Relaxed crystal structures

BaSrGa4 (P6/mmm), relaxed in r2SCAN:
{"group": "P6/mmm", "cell": {"a": 4.357, "c": 9.942}, "sites": [["Ba", "1a", 0, 0, 0], ["Sr", "1b", 0, 0, 0.5], ["Ga", "4h", "1/3", "2/3", 0.2601]]}

SrGa6 (Cmmm), relaxed in r2SCAN:
{"group": "Cmmm", "cell": {"a": 4.752, "b": 13.388, "c": 4.53}, "sites": [["Sr", "2a", 0, 0, 0], ["Ga", "4j", 0, 0.4034, 0.5], ["Ga", "4i", 0, 0.3006, 0], ["Ga", "4j", 0, 0.1845, 0.5]]}

SrGa6 (P4/mmm), relaxed in r2SCAN:
{"group": "P4/mmm", "cell": {"a": 4.341, "c": 7.754}, "sites": [["Sr", "1a", 0, 0, 0], ["Ga", "2h", 0.5, 0.5, 0.1638], ["Ga", "4i", 0, 0.5, 0.342]]}

BaGa6 (P4/mmm), relaxed in r2SCAN:
{"group": "P4/mmm", "cell": {"a": 4.436, "c": 7.91}, "sites": [["Ba", "1a", 0, 0, 0], ["Ga", "2h", 0.5, 0.5, 0.1704], ["Ga", "4i", 0, 0.5, 0.345]]}

SrGa7 (P4/mmm), relaxed in r2SCAN:
{"group": "P4/mmm", "cell": {"a": 4.627, "c": 7.604}, "sites": [["Sr", "1a", 0, 0, 0], ["Ga", "2h", 0.5, 0.5, 0.1649], ["Ga", "4i", 0, 0.5, 0.3259], ["Ga", "1b", 0, 0, 0.5]]}

SrGa7 (P4/mmm), relaxed in r2SCAN:
{"group": "P4/mmm", "cell": {"a": 4.469, "c": 8.519}, "sites": [["Sr", "1a", 0, 0, 0], ["Ga", "2h", 0.5, 0.5, 0.1522], ["Ga", "4i", 0, 0.5, 0.3247], ["Ga", "1d", 0.5, 0.5, 0.5]]}

BaGa7 (P4/mmm), relaxed in r2SCAN:
{"group": "P4/mmm", "cell": {"a": 4.668, "c": 7.744}, "sites": [["Ba", "1a", 0, 0, 0], ["Ga", "2h", 0.5, 0.5, 0.1667], ["Ga", "4i", 0, 0.5, 0.3291], ["Ga", "1b", 0, 0, 0.5]]}

SrGa (Cmcm), relaxed in r2SCAN:
{"group": "Cmcm", "cell": {"a": 4.801, "b": 11.804, "c": 4.415}, "sites": [["Sr", "4c", 0, 0.1414, 0.25], ["Ga", "4c", 0, 0.4425, 0.25]]}

BaGa (Cmcm), relaxed in r2SCAN:
{"group": "Cmcm", "cell": {"a": 5.168, "b": 12, "c": 4.534}, "sites": [["Ba", "4c", 0, 0.1433, 0.25], ["Ga", "4c", 0, 0.4463, 0.25]]}

BaSrGa2 (Amm2), relaxed in r2SCAN:
{"group": "Amm2", "cell": {"a": 4.449, "b": 4.942, "c": 12.267}, "sites": [["Ba", "2a", 0, 0, 0.148], ["Sr", "2b", 0.5, 0, 0.8672], ["Ga", "2a", 0, 0, 0.4451], ["Ga", "2b", 0.5, 0, 0.5536]]}
